Relaxed structures from a DFT study of a vacancy of Te beside a vacancy of Te in the same plane in free-standing monolayer 2H-WTe2

They can include metastable forms and reference structures, such as a clean host or a free molecule. Learned potentials proposed many of the starting structures, and made any amorphous part.

A slab (Te70W36, charge +2), relaxed in HSE06:
106
Lattice="21.1208 0 0 -10.5604 18.2912 0 0 0 20" pbc="T T F"
Te 0.031 2.017 8.003
Te 1.807 5.083 7.969
Te 3.553 2.01 8.069
Te 5.368 5.085 8.117
Te 3.51 8.199 8.145
Te -8.761 17.203 8.139
Te 8.733 17.251 8.136
Te 7.088 2.018 8.242
Te 8.842 5.078 8.215
Te 15.808 5.085 8.199
Te -3.539 8.151 8.202
Te -7.018 14.192 8.214
Te -5.24 17.236 8.227
Te -1.715 17.25 8.243
Te 10.595 2.023 8.284
Te 14.133 2.044 8.303
Te 7.032 8.148 8.318
Te 10.54 8.148 8.323
Te 14.06 8.14 8.284
Te -1.742 11.126 8.3
Te 1.757 11.159 8.311
Te 8.775 11.191 8.286
Te 12.294 11.187 8.33
Te -3.496 14.201 8.293
Te 0.018 14.196 8.347
Te 3.532 14.22 8.304
Te 10.537 14.225 8.315
Te 5.3 17.29 8.316
Te 12.337 5.09 8.381
Te -5.279 11.156 8.376
Te 5.274 11.179 8.353
Te 7.038 14.231 8.36
Te 1.796 17.276 8.353
Te 17.772 2.179 8.537
Te -0.043 7.908 8.522
W 21.058 0.007 9.838
W 1.68 3.134 9.752
Te -1.653 5.014 9.838
W 3.494 6.118 9.829
W 3.504 0.046 9.932
W 5.211 3.062 9.926
W 7.073 6.042 10.021
W -8.741 15.227 10.024
W -3.482 18.257 10.029
W 10.53 0.001 10.094
W 14.145 0.046 10.129
W 12.356 2.985 10.109
W 8.825 3.089 10.05
W 15.774 3.212 10.141
W 10.484 6.101 10.102
W 14.184 6.165 10.119
W 17.255 6.292 10.069
W 15.832 9.024 10.118
W -1.929 9.12 10.137
W 1.788 9.107 10.086
W 5.177 9.075 10.085
W 12.337 9.131 10.118
W 8.789 9.199 10.112
W -0.008 12.119 10.125
W -3.449 12.185 10.108
W 3.498 12.207 10.125
W 7.07 12.172 10.137
W 10.502 12.184 10.113
W -7.071 12.258 10.101
W -5.31 15.214 10.051
W 1.802 15.215 10.124
W -1.766 15.269 10.094
W 5.257 15.256 10.127
W 8.815 15.376 10.087
W 7.101 18.279 10.094
W 0.964 6.013 10.339
W -1.221 2.249 10.364
Te 3.376 2.115 11.662
Te 5.167 5.069 11.72
Te -8.845 17.376 11.708
Te 6.974 2.055 11.762
Te 12.32 5.088 11.843
Te 6.998 8.076 11.841
Te -5.285 11.171 11.847
Te 10.582 14.288 11.847
Te -5.325 17.315 11.781
Te 10.535 2.037 11.886
Te 17.659 2.117 11.913
Te 8.754 5.06 11.905
Te 3.414 7.944 11.875
Te -0.041 8.023 11.904
Te 10.528 8.132 11.904
Te -1.761 11.147 11.949
Te 1.762 11.119 11.917
Te 5.257 11.124 11.892
Te 12.303 11.204 11.897
Te -3.537 14.244 11.877
Te -0.007 14.209 11.885
Te 3.531 14.219 11.95
Te -7.044 14.274 11.907
Te 7.076 14.27 11.889
Te -1.78 17.287 11.904
Te 1.77 17.289 11.881
Te 5.334 17.302 11.92
Te 8.908 17.456 11.898
Te 14.102 2.05 11.952
Te 0.386 3.843 12.031
Te 15.845 5.117 12.024
Te -3.546 8.107 12.018
Te 14.057 8.143 11.953
Te 8.79 11.182 11.964

A slab (Te70W36, charge +2), relaxed in HSE06:
106
Lattice="21.1208 0 0 -10.5604 18.2912 0 0 0 20" pbc="T T F"
Te 0.134 1.945 7.981
Te -8.614 17.15 8.039
Te 3.613 2.017 8.1
Te -3.468 8.153 8.229
Te -0.031 8.183 8.189
Te 5.15 17.199 8.222
Te 14.007 2.009 8.253
Te 17.415 1.98 8.256
Te 7.05 2.063 8.325
Te 5.238 5.094 8.311
Te 8.791 5.105 8.319
Te 3.489 8.122 8.318
Te 14.103 8.132 8.326
Te -5.268 11.15 8.334
Te -1.747 11.191 8.321
Te 1.768 11.164 8.347
Te 5.287 11.168 8.331
Te 8.792 11.181 8.34
Te 12.31 11.167 8.312
Te -7.004 14.167 8.274
Te -3.483 14.212 8.293
Te 0.006 14.224 8.316
Te 3.51 14.191 8.333
Te 7.043 14.244 8.335
Te 10.555 14.24 8.295
Te -5.191 17.248 8.261
Te -1.732 17.273 8.282
Te 8.809 17.375 8.324
Te 10.553 2.061 8.359
Te 1.598 5.063 8.373
Te 12.337 5.09 8.352
Te 7.02 8.126 8.365
Te 10.563 8.128 8.364
Te 1.736 17.27 8.356
Te 15.988 5.106 8.465
W 1.826 2.741 9.891
W -10.155 18.255 9.864
W 3.521 0.024 9.967
W 19.453 1.501 9.973
W -8.761 15.279 10.034
W 10.52 0.001 10.129
W 14.098 0.025 10.128
W 15.684 2.92 10.129
W 5.174 3.023 10.073
W 12.371 3.04 10.145
W 8.783 3.104 10.131
Te -1.714 4.255 10.108
W 3.483 6.099 10.097
W 7.017 6.058 10.134
W 10.548 6.074 10.147
W 14.078 6.146 10.139
W -3.203 6.358 10.121
W -0.293 6.372 10.056
W -5.216 9.096 10.123
W -1.744 9.122 10.113
W 1.692 9.09 10.115
W 5.23 9.147 10.139
W 8.795 9.159 10.145
W 12.355 9.16 10.135
W -3.507 12.199 10.111
W 0 12.202 10.123
W 3.54 12.173 10.137
W 7.034 12.209 10.137
W 10.571 12.217 10.115
W 14.07 12.178 10.105
W -5.263 15.217 10.067
W 1.756 15.213 10.13
W -1.752 15.26 10.109
W 5.259 15.262 10.123
W 8.825 15.307 10.087
W 6.748 18.21 10.087
W -3.477 18.286 10.083
Te 1.524 4.893 11.658
Te 8.94 17.548 11.72
Te 15.999 5.097 11.794
Te -5.289 17.288 11.818
Te 3.419 1.964 11.879
Te 6.984 2.041 11.87
Te 17.533 1.985 11.903
Te 10.539 2.05 11.914
Te 5.197 5.045 11.899
Te 12.344 5.09 11.939
Te 3.461 8.084 11.921
Te 7.011 8.116 11.919
Te 10.57 8.135 11.924
Te 14.113 8.143 11.941
Te 1.755 11.148 11.906
Te -5.275 11.172 11.894
Te -1.755 11.187 11.913
Te 5.287 11.171 11.947
Te 8.809 11.204 11.928
Te 12.32 11.196 11.928
Te -7.035 14.238 11.867
Te -3.521 14.237 11.898
Te -0.012 14.228 11.927
Te 3.517 14.201 11.929
Te 7.076 14.286 11.902
Te 10.592 14.299 11.87
Te -8.709 17.314 11.864
Te -1.777 17.276 11.933
Te 1.737 17.27 11.904
Te 14.03 1.998 12.019
Te 8.776 5.092 11.961
Te -0.036 8.109 11.999
Te -3.463 8.158 12.008
Te 5.194 17.218 12.002

A slab (Te70W36, charge +1, net moment 1 μB), relaxed in HSE06:
106
Lattice="21.1208 0 0 -10.5604 18.2912 0 0 0 20" pbc="T T F"
Te 0.132 1.952 7.956
Te -8.601 17.138 8.059
Te 3.611 2.018 8.15
Te -0.041 8.194 8.222
Te 5.151 17.194 8.244
Te 14.002 2.009 8.276
Te 17.403 1.969 8.251
Te 5.222 5.092 8.347
Te -3.466 8.165 8.261
Te 12.309 11.169 8.346
Te -7 14.167 8.306
Te -3.481 14.213 8.325
Te 0.01 14.224 8.344
Te 10.552 14.24 8.318
Te -5.18 17.244 8.274
Te -1.728 17.273 8.317
Te 8.815 17.375 8.334
Te 7.052 2.06 8.355
Te 10.553 2.06 8.379
Te 8.783 5.104 8.358
Te 12.337 5.093 8.381
Te 3.475 8.104 8.369
Te 7.011 8.121 8.404
Te 10.557 8.129 8.391
Te 14.1 8.137 8.354
Te -5.267 11.153 8.361
Te -1.747 11.203 8.351
Te 1.766 11.163 8.382
Te 5.281 11.161 8.365
Te 8.788 11.179 8.374
Te 3.509 14.188 8.364
Te 7.04 14.241 8.364
Te 1.737 17.268 8.381
Te 1.552 5.041 8.455
Te 15.992 5.115 8.474
W 19.47 1.529 9.938
W 1.796 2.685 9.943
W -10.144 18.28 9.855
W -7.005 18.285 9.993
W 14.099 0.02 10.146
W 15.691 2.937 10.135
W 5.199 3.031 10.107
Te -1.684 4.258 10.098
W 3.47 6.077 10.146
W -3.193 6.357 10.138
W -0.325 6.404 10.102
W -1.749 9.145 10.146
W -3.508 12.201 10.142
W 10.566 12.223 10.143
W 14.076 12.176 10.135
W -5.255 15.229 10.094
W -8.766 15.269 10.058
W -1.744 15.256 10.138
W 5.257 15.262 10.148
W 8.828 15.309 10.109
W 6.761 18.21 10.094
W -3.483 18.279 10.112
W 10.529 0.007 10.155
W 12.364 3.038 10.167
W 8.792 3.093 10.16
W 7.004 6.054 10.17
W 10.547 6.081 10.175
W 14.089 6.147 10.161
W -5.222 9.103 10.151
W 1.681 9.099 10.155
W 5.223 9.146 10.177
W 8.794 9.155 10.177
W 12.348 9.157 10.164
W 0.001 12.209 10.156
W 3.539 12.174 10.17
W 7.028 12.207 10.167
W 1.756 15.215 10.158
Te 1.478 4.877 11.694
Te 8.958 17.568 11.718
Te 16.012 5.097 11.813
Te 3.44 1.951 11.905
Te 6.993 2.034 11.901
Te 17.552 1.993 11.885
Te 10.546 2.05 11.945
Te 5.19 5.036 11.945
Te 7.007 8.113 11.95
Te -5.274 11.172 11.926
Te -1.758 11.2 11.947
Te 1.754 11.155 11.94
Te -7.036 14.244 11.889
Te -3.521 14.242 11.924
Te 7.077 14.292 11.924
Te 10.588 14.306 11.897
Te -8.717 17.323 11.873
Te -5.281 17.282 11.858
Te 1.745 17.274 11.928
Te 14.043 2.002 12.025
Te 8.775 5.088 11.984
Te 12.35 5.09 11.958
Te -0.045 8.133 12.044
Te 3.45 8.075 11.954
Te 10.568 8.134 11.957
Te 14.112 8.141 11.965
Te -3.463 8.156 12.029
Te 5.284 11.171 11.981
Te 8.807 11.206 11.954
Te 12.318 11.199 11.951
Te -0.008 14.232 11.959
Te 3.519 14.207 11.956
Te 5.209 17.228 12.017
Te -1.771 17.277 11.953

A slab (Te70W36, net moment 2 μB), relaxed in HSE06:
106
Lattice="21.1208 0 0 -10.5604 18.2912 0 0 0 20" pbc="T T F"
Te 0.05 2.001 7.973
Te 1.812 5.053 7.973
Te 3.569 2.004 8.111
Te 5.374 5.073 8.141
Te -8.746 17.197 8.14
Te 7.098 2.01 8.24
Te 15.789 5.093 8.232
Te -3.556 8.167 8.234
Te 3.506 8.176 8.197
Te -5.231 17.236 8.239
Te 8.753 17.264 8.197
Te 10.598 2.022 8.307
Te 14.129 2.048 8.341
Te 8.842 5.075 8.264
Te 7.033 8.143 8.318
Te 10.54 8.144 8.34
Te 14.056 8.143 8.347
Te -1.749 11.128 8.341
Te 1.752 11.156 8.316
Te 8.779 11.19 8.329
Te 12.298 11.188 8.341
Te -7.014 14.193 8.264
Te -3.492 14.198 8.307
Te 3.534 14.218 8.338
Te 10.545 14.226 8.318
Te -1.713 17.248 8.284
Te 5.295 17.293 8.315
Te 12.32 5.088 8.358
Te -5.286 11.174 8.357
Te 5.273 11.173 8.365
Te 0.021 14.195 8.354
Te 7.041 14.236 8.365
Te 1.798 17.273 8.354
Te 17.772 2.187 8.518
Te -0.047 7.904 8.518
W 1.664 3.104 9.766
Te -1.629 5.004 9.776
W 0.014 0.046 9.85
W 3.511 0.013 9.948
W 5.263 3.05 9.949
W 3.487 6.063 9.851
W 7.061 6.064 10.044
W -8.762 15.241 10.044
W -3.493 18.275 10.047
W 10.559 -0.001 10.112
W 14.138 0.02 10.139
W 17.618 0.016 10.099
W 12.336 3.026 10.126
W 8.813 3.056 10.071
W 15.808 3.193 10.147
W 10.522 6.097 10.121
W 14.114 6.101 10.134
W 17.296 6.271 10.076
W -1.9 9.102 10.148
W 1.756 9.122 10.099
W 5.208 9.075 10.099
W 15.853 9.115 10.134
W 8.777 9.169 10.13
W 12.297 9.158 10.138
W 0.011 12.135 10.139
W -7.058 12.227 10.121
W -3.493 12.19 10.126
W 3.493 12.185 10.138
W 10.528 12.203 10.13
W -5.281 15.228 10.071
W -1.759 15.244 10.112
W 1.787 15.227 10.138
W 5.275 15.272 10.138
W 8.827 15.341 10.099
W 7.05 12.189 10.15
W -1.207 2.274 10.32
W 0.946 6.004 10.32
Te 3.383 2.111 11.652
Te 5.176 5.056 11.743
Te -8.831 17.376 11.742
Te 6.984 2.045 11.806
Te -5.319 17.317 11.806
Te 10.543 2.034 11.901
Te 14.107 2.054 11.936
Te 17.694 2.131 11.922
Te 8.76 5.058 11.898
Te 12.307 5.084 11.901
Te 3.409 7.938 11.855
Te -0.038 7.999 11.923
Te 6.997 8.076 11.876
Te 10.527 8.129 11.924
Te 14.058 8.142 11.925
Te -1.765 11.144 11.937
Te 1.758 11.116 11.937
Te 5.256 11.12 11.906
Te -5.289 11.187 11.902
Te 12.305 11.207 11.924
Te -3.531 14.241 11.9
Te -0.001 14.206 11.908
Te 3.535 14.218 11.941
Te -7.04 14.273 11.898
Te 7.078 14.277 11.906
Te 10.585 14.291 11.876
Te -1.775 17.284 11.898
Te 1.777 17.286 11.907
Te 5.333 17.308 11.937
Te 8.911 17.468 11.854
Te 0.375 3.848 12.027
Te 15.837 5.118 12.011
Te -3.554 8.113 12.01
Te 8.791 11.183 11.952

A slab (Te70W36), relaxed in HSE06:
106
Lattice="21.1208 0 0 -10.5604 18.2912 0 0 0 20" pbc="T T F"
Te -0.046 2.006 7.942
Te -1.805 5.055 7.942
Te 17.639 2.055 8.216
Te 3.483 2.068 8.316
Te 1.699 5.046 8.283
Te 15.872 5.119 8.344
Te -3.539 8.098 8.327
Te 0.012 8.08 8.316
Te -8.837 17.274 8.327
Te 8.849 17.283 8.344
Te 7.032 2.053 8.412
Te 10.572 2.052 8.438
Te 14.112 2.054 8.395
Te 5.238 5.1 8.432
Te 12.32 5.092 8.432
Te 3.516 8.084 8.433
Te 14.058 8.129 8.395
Te -5.287 11.173 8.39
Te -1.749 11.191 8.351
Te 1.774 11.161 8.412
Te 12.307 11.17 8.438
Te -7.048 14.223 8.39
Te -3.512 14.231 8.395
Te 0.022 14.234 8.408
Te 3.543 14.227 8.438
Te 7.049 14.22 8.432
Te 10.549 14.207 8.395
Te -5.264 17.278 8.35
Te -1.742 17.291 8.408
Te 1.785 17.289 8.42
Te 5.315 17.291 8.395
Te 8.782 5.092 8.464
Te 7.026 8.121 8.471
Te 10.543 8.126 8.461
Te 5.28 11.156 8.464
Te 8.788 11.164 8.462
W -1.581 3.152 9.792
W 0.016 0.262 10.002
W 1.466 2.927 9.953
W -0.252 5.903 9.953
W -3.287 5.98 10.002
W 3.492 0.024 10.092
W 17.698 0.1 10.103
W 15.976 3.083 10.103
W -1.753 9.108 10.092
W 7.022 0.004 10.184
W 10.579 0.01 10.215
W 14.132 0.029 10.194
W 8.789 3.045 10.233
W 5.218 3.057 10.176
W 12.366 3.061 10.217
W 3.393 6.023 10.195
W 14.123 6.112 10.189
W 1.736 9.088 10.176
W 12.33 9.135 10.233
W 15.841 9.114 10.164
W -7.031 12.199 10.201
W -3.508 12.174 10.171
W -0.005 12.177 10.184
W 3.512 12.185 10.232
W 10.556 12.208 10.233
W -1.751 15.248 10.193
W -5.291 15.264 10.171
W 1.777 15.254 10.215
W 5.314 15.277 10.217
W 8.835 15.272 10.189
W 12.293 15.259 10.164
W 6.995 6.087 10.256
W 10.566 6.094 10.251
W 5.249 9.112 10.256
W 8.789 9.139 10.267
W 7.039 12.2 10.251
Te 3.289 2.062 11.843
Te 17.978 2.25 11.792
Te 1.352 4.846 11.842
Te -0.09 7.915 11.843
Te 16.048 5.09 11.882
Te -3.437 7.993 11.864
Te -1.759 11.105 11.947
Te -5.343 17.312 11.947
Te -8.878 17.415 11.864
Te 8.912 17.45 11.882
Te 6.973 2.029 11.987
Te 10.588 2.041 12.01
Te 14.225 2.085 11.954
Te 5.165 5.045 12.007
Te 8.782 5.069 12.036
Te 12.385 5.084 12.013
Te 3.431 8.048 12.006
Te 10.574 8.125 12.047
Te 14.125 8.116 12.006
Te -5.254 11.147 11.971
Te 1.724 11.121 11.987
Te 5.261 11.169 12.037
Te 8.803 11.191 12.047
Te 12.338 11.188 12.013
Te -3.53 14.221 11.962
Te 0.001 14.214 11.987
Te 3.542 14.246 12.009
Te -7.054 14.265 11.97
Te 7.075 14.281 12.013
Te 10.571 14.272 12.006
Te -1.771 17.283 11.987
Te 1.806 17.301 11.998
Te 5.398 17.374 11.954
Te 7.01 8.112 12.058

A slab (Te70W36), relaxed in HSE06:
106
Lattice="21.1208 0 0 -10.5604 18.2912 0 0 0 20" pbc="T T F"
Te 0.059 2.009 7.95
Te 1.81 5.043 7.951
Te 3.562 2.008 8.196
Te 5.372 5.067 8.168
Te 15.784 5.085 8.248
Te -3.552 8.174 8.248
Te 3.513 8.159 8.233
Te -8.743 17.203 8.169
Te 8.771 17.267 8.233
Te 7.105 2.003 8.263
Te 10.601 2.021 8.331
Te 14.127 2.038 8.345
Te 8.835 5.069 8.295
Te 7.039 8.139 8.338
Te 14.052 8.146 8.33
Te -1.742 11.134 8.345
Te 1.757 11.157 8.327
Te 8.78 11.189 8.341
Te -7.013 14.202 8.296
Te -3.491 14.197 8.331
Te 3.534 14.219 8.348
Te 10.552 14.222 8.338
Te -5.223 17.233 8.263
Te -1.713 17.247 8.318
Te 5.297 17.289 8.328
Te 12.329 5.089 8.407
Te 10.542 8.143 8.368
Te -5.283 11.165 8.407
Te 5.274 11.175 8.373
Te 12.299 11.187 8.368
Te 0.022 14.194 8.376
Te 7.04 14.233 8.373
Te 1.799 17.272 8.377
Te 17.751 2.18 8.513
Te -0.051 7.927 8.512
W 1.599 3.142 9.797
Te -1.71 5.055 9.812
W 0.03 0.077 9.889
W 3.471 6.033 9.887
W 5.315 3.072 9.985
W -7.043 18.249 9.985
W 10.567 0 10.138
W 17.617 0.016 10.108
W 8.819 3.045 10.102
W 7.05 6.067 10.072
W 10.511 6.099 10.148
W 17.238 6.304 10.097
W 1.754 9.125 10.107
W 5.223 9.088 10.116
W 14.055 12.235 10.148
W -8.77 15.249 10.072
W -5.268 15.228 10.102
W -1.757 15.237 10.138
W 8.822 15.321 10.116
W -3.495 18.276 10.08
W 14.146 0.025 10.155
W 12.356 3 10.151
W 15.783 3.19 10.167
W 14.145 6.163 10.159
W -1.911 9.123 10.167
W 12.329 9.141 10.162
W 15.816 9.056 10.159
W 8.78 9.177 10.15
W 0.011 12.125 10.155
W -3.46 12.187 10.151
W 3.497 12.188 10.15
W 7.05 12.188 10.162
W 10.523 12.196 10.15
W 1.794 15.223 10.155
W 5.274 15.266 10.15
W -1.18 2.309 10.276
W 0.933 5.967 10.277
Te 3.367 2.121 11.623
Te 6.995 2.039 11.849
Te 5.175 5.058 11.788
Te -5.308 17.311 11.849
Te -8.834 17.378 11.789
Te 10.551 2.032 11.931
Te 17.718 2.142 11.914
Te 8.754 5.056 11.923
Te 12.319 5.084 11.903
Te 3.422 7.946 11.85
Te -0.036 7.975 11.914
Te 7 8.082 11.898
Te 10.527 8.133 11.944
Te 1.765 11.113 11.949
Te 5.258 11.128 11.922
Te -5.283 11.176 11.903
Te 12.301 11.205 11.944
Te -3.525 14.234 11.931
Te 0.007 14.2 11.925
Te -7.042 14.279 11.923
Te 7.072 14.27 11.923
Te 10.581 14.285 11.898
Te -1.769 17.28 11.922
Te 1.786 17.282 11.925
Te 5.34 17.304 11.949
Te 8.91 17.45 11.851
Te 14.113 2.039 11.972
Te 0.331 3.875 12.05
Te 15.838 5.108 12.041
Te -3.544 8.115 12.04
Te 14.053 8.145 11.99
Te -1.75 11.146 11.972
Te 8.786 11.186 11.974
Te 3.539 14.216 11.958

A slab (Te70W36, charge -1, net moment 1 μB), relaxed in r2SCAN+rVV10:
106
Lattice="21.2283 0 0 -10.6142 18.3843 0 0 0 20" pbc="T T F"
Te 0.091 2.025 7.937
Te 3.627 2.044 8.147
Te -8.669 17.257 8.075
Te -0.04 8.244 8.234
Te 17.493 1.943 8.261
Te 14.074 2.01 8.277
Te 7.086 2.077 8.348
Te -3.462 8.24 8.274
Te -7.039 14.256 8.308
Te -3.501 14.295 8.325
Te 0.01 14.302 8.347
Te 10.601 14.321 8.331
Te -5.21 17.342 8.261
Te 5.183 17.263 8.262
Te -1.739 17.366 8.32
Te 10.605 2.068 8.37
Te 5.247 5.127 8.359
Te 8.843 5.134 8.372
Te 12.44 5.114 8.386
Te 3.494 8.15 8.385
Te 7.056 8.169 8.416
Te 10.629 8.172 8.399
Te 14.203 8.166 8.378
Te -5.287 11.225 8.364
Te 1.778 11.226 8.392
Te 5.314 11.225 8.386
Te 8.843 11.242 8.394
Te 12.383 11.23 8.356
Te -1.749 11.281 8.358
Te 3.522 14.261 8.37
Te 7.079 14.32 8.374
Te 1.743 17.351 8.375
Te 8.878 17.466 8.353
Te 1.556 5.067 8.463
Te 16.179 5.141 8.484
W 0.424 0.083 9.866
W 1.787 2.68 9.933
W 3.587 0.003 9.985
W 19.565 1.636 9.964
W 5.233 3.049 10.108
W 15.754 2.961 10.14
Te -1.688 4.279 10.144
W -0.339 6.455 10.122
W -7.069 12.253 10.141
W -3.525 12.28 10.149
W -5.28 15.324 10.092
W -1.756 15.338 10.14
W -8.808 15.361 10.06
W 8.869 15.397 10.12
W 6.83 18.293 10.091
W -3.509 18.381 10.106
W 3.535 18.375 10.148
W 10.586 0.01 10.153
W 12.407 3.041 10.163
W 8.837 3.095 10.159
W 3.48 6.111 10.158
W 7.044 6.093 10.178
W 10.631 6.116 10.179
W 14.226 6.148 10.164
W -3.132 6.443 10.16
W -5.227 9.184 10.164
W -1.738 9.234 10.162
W 1.696 9.16 10.17
W 5.259 9.195 10.192
W 8.853 9.2 10.189
W 12.423 9.207 10.172
W 3.552 12.243 10.184
W 0.004 12.285 10.166
W 7.072 12.28 10.184
W 10.635 12.29 10.157
W 1.757 15.298 10.164
W 5.273 15.319 10.16
Te 1.473 4.897 11.711
Te 9.025 17.685 11.722
Te 16.174 5.123 11.817
Te 3.444 1.971 11.902
Te 7.027 2.047 11.904
Te 17.605 1.989 11.893
Te 5.218 5.064 11.949
Te -5.296 11.25 11.941
Te -7.07 14.336 11.889
Te -3.543 14.331 11.928
Te 7.114 14.378 11.944
Te 10.645 14.394 11.904
Te -8.76 17.435 11.863
Te -5.311 17.383 11.858
Te -1.785 17.375 11.947
Te 1.748 17.363 11.937
Te 14.102 2.003 12.021
Te 10.598 2.057 11.951
Te 8.838 5.112 11.976
Te 12.451 5.105 11.952
Te 3.47 8.119 11.967
Te 7.054 8.156 11.963
Te 10.642 8.171 11.965
Te 14.211 8.166 11.958
Te 1.763 11.221 11.957
Te 5.315 11.236 11.991
Te -1.762 11.286 11.963
Te 8.864 11.267 11.964
Te 12.398 11.259 11.96
Te -0.012 14.317 11.967
Te 3.527 14.285 11.971
Te 5.241 17.314 12.009
Te -3.458 8.236 12.054
Te -0.037 8.191 12.063

A slab (Te70W36, charge -1, net moment 1 μB), relaxed in r2SCAN+rVV10:
106
Lattice="21.2283 0 0 -10.6142 18.3843 0 0 0 20" pbc="T T F"
Te 0.068 2.01 7.941
Te 1.831 5.062 7.941
Te 3.576 2.02 8.218
Te 5.388 5.098 8.189
Te -8.796 17.295 8.187
Te 7.132 2.015 8.275
Te 8.874 5.095 8.345
Te 15.855 5.114 8.259
Te -3.577 8.221 8.262
Te 3.529 8.202 8.271
Te 7.075 8.179 8.349
Te 1.756 11.209 8.342
Te -7.052 14.278 8.344
Te 10.605 14.294 8.348
Te -5.255 17.328 8.274
Te 5.321 17.386 8.34
Te 8.813 17.355 8.272
Te 10.65 2.034 8.353
Te 14.196 2.058 8.398
Te 12.373 5.114 8.389
Te 10.597 8.18 8.38
Te 14.13 8.183 8.413
Te -5.318 11.239 8.388
Te -1.76 11.187 8.397
Te 5.299 11.237 8.378
Te 8.828 11.244 8.385
Te 12.366 11.244 8.38
Te -3.513 14.27 8.354
Te 0.017 14.271 8.383
Te 3.546 14.294 8.387
Te 7.069 14.304 8.378
Te -1.729 17.339 8.36
Te 1.8 17.361 8.383
Te 17.851 2.192 8.5
Te -0.048 7.955 8.5
Te -1.698 5.062 9.716
W 1.587 3.167 9.802
W 0.039 0.1 9.903
W 3.469 6.047 9.906
W 5.346 3.092 10.006
W -7.083 18.335 10.005
W 7.075 0 10.104
W 17.69 0.042 10.125
W 8.849 3.036 10.128
W 7.059 6.111 10.098
W 17.356 6.317 10.102
W 1.734 9.167 10.125
W 5.27 9.156 10.133
W -8.839 15.342 10.097
W -5.282 15.33 10.128
W 8.858 15.37 10.133
W 10.636 0.006 10.163
W 12.387 3.06 10.175
W 15.92 3.205 10.176
W 10.595 6.134 10.173
W 14.172 6.1 10.177
W -1.889 9.122 10.177
W -5.275 9.189 10.178
W 8.824 9.194 10.173
W 12.344 9.214 10.187
W 0.026 12.212 10.176
W 3.512 12.228 10.168
W -3.533 12.252 10.175
W 7.062 12.264 10.181
W 10.601 12.274 10.173
W 14.138 12.268 10.173
W -1.763 15.297 10.162
W 1.776 15.315 10.177
W 5.318 15.357 10.168
W 3.589 18.381 10.176
W -1.194 2.331 10.28
W 0.919 5.993 10.279
Te 3.366 2.141 11.628
Te 5.179 5.085 11.816
Te 3.445 7.999 11.849
Te -8.891 17.482 11.815
Te 8.948 17.531 11.847
Te 7.016 2.052 11.886
Te 17.841 2.161 11.95
Te 8.794 5.082 11.927
Te 7.03 8.127 11.931
Te -7.081 14.354 11.927
Te 10.629 14.36 11.931
Te -5.347 17.409 11.885
Te -1.784 17.37 11.929
Te 10.603 2.044 11.96
Te 14.195 2.063 11.957
Te 12.369 5.109 11.968
Te -0.025 7.977 11.95
Te -3.557 8.149 12.049
Te 10.581 8.17 11.982
Te 14.137 8.178 11.951
Te -5.317 11.245 11.968
Te -1.765 11.187 11.958
Te 1.766 11.163 11.972
Te 5.282 11.19 11.954
Te 8.83 11.243 11.972
Te 12.366 11.263 11.981
Te -3.546 14.306 11.959
Te 0.004 14.275 11.964
Te 3.554 14.289 11.958
Te 7.102 14.343 11.953
Te 1.791 17.37 11.964
Te 5.367 17.4 11.973
Te 0.306 3.907 12.059
Te 15.929 5.132 12.051

A slab (Te70W36, charge -1, net moment 3 μB), relaxed in r2SCAN+rVV10:
106
Lattice="21.2283 0 0 -10.6142 18.3843 0 0 0 20" pbc="T T F"
Te 0.069 1.96 7.953
Te -8.67 17.225 8.041
Te 3.594 2.041 8.138
Te -0.042 8.261 8.215
Te -5.221 17.338 8.244
Te 14.095 2.02 8.264
Te 17.573 2.002 8.347
Te 7.077 2.074 8.317
Te 10.61 2.071 8.348
Te 5.233 5.123 8.325
Te 8.837 5.132 8.348
Te -3.465 8.244 8.261
Te -5.286 11.224 8.345
Te 12.384 11.221 8.335
Te -1.749 11.286 8.34
Te -7.029 14.242 8.281
Te -3.496 14.296 8.298
Te 0.015 14.31 8.322
Te 3.531 14.272 8.343
Te 10.606 14.3 8.309
Te 5.213 17.296 8.25
Te -1.737 17.37 8.296
Te 8.86 17.417 8.319
Te 1.519 5.078 8.422
Te 12.439 5.115 8.371
Te 3.486 8.15 8.361
Te 7.051 8.165 8.385
Te 10.627 8.167 8.377
Te 14.201 8.165 8.365
Te 1.78 11.237 8.364
Te 5.313 11.224 8.357
Te 8.841 11.234 8.367
Te 7.084 14.312 8.35
Te 1.759 17.363 8.356
Te 16.168 5.146 8.492
W 0.376 0.006 9.839
W 1.751 2.718 9.918
W -8.794 15.34 10.034
W -7.057 18.369 9.96
W 7.102 -0.001 10.081
W 10.591 0.013 10.129
W 14.164 0.004 10.135
W 19.643 1.673 10.092
W 5.227 3.048 10.078
W 12.411 3.042 10.146
W 15.744 2.975 10.147
W 8.827 3.089 10.131
W 3.458 6.099 10.123
W 7.029 6.091 10.147
W -0.332 6.471 10.104
W -1.743 9.238 10.147
W 1.691 9.174 10.145
W -7.071 12.247 10.121
W -3.526 12.287 10.128
W 0.009 12.293 10.142
W 10.633 12.272 10.135
W -5.277 15.312 10.068
W -1.755 15.339 10.115
W 1.764 15.303 10.138
W 5.283 15.329 10.131
W 8.875 15.386 10.092
W 6.868 18.302 10.09
Te -1.703 4.32 10.189
W 10.625 6.113 10.157
W 14.215 6.152 10.159
W -3.16 6.458 10.162
W -5.227 9.188 10.151
W 5.257 9.192 10.162
W 8.846 9.193 10.164
W 12.418 9.204 10.154
W 3.556 12.249 10.155
W 7.072 12.268 10.158
Te 1.464 4.906 11.691
Te 9.022 17.662 11.73
Te 16.158 5.14 11.824
Te -8.769 17.404 11.836
Te -5.32 17.381 11.826
Te 3.431 1.964 11.861
Te 7.016 2.045 11.879
Te 17.589 1.981 11.939
Te 10.592 2.059 11.926
Te 5.203 5.061 11.917
Te 8.824 5.108 11.946
Te 12.436 5.103 11.94
Te 3.466 8.113 11.931
Te 7.045 8.15 11.935
Te 10.633 8.167 11.944
Te 14.203 8.174 11.946
Te 1.769 11.233 11.933
Te -5.296 11.257 11.923
Te -1.76 11.298 11.941
Te 8.859 11.256 11.943
Te 12.396 11.254 11.942
Te -7.063 14.326 11.871
Te -3.539 14.336 11.909
Te -0.006 14.326 11.942
Te 3.537 14.293 11.942
Te 7.117 14.37 11.915
Te 10.651 14.378 11.878
Te -1.785 17.379 11.92
Te 1.755 17.367 11.913
Te 14.096 2.007 12.021
Te -0.036 8.208 12.045
Te -3.467 8.259 12.047
Te 5.311 11.232 11.964
Te 5.256 17.318 11.986
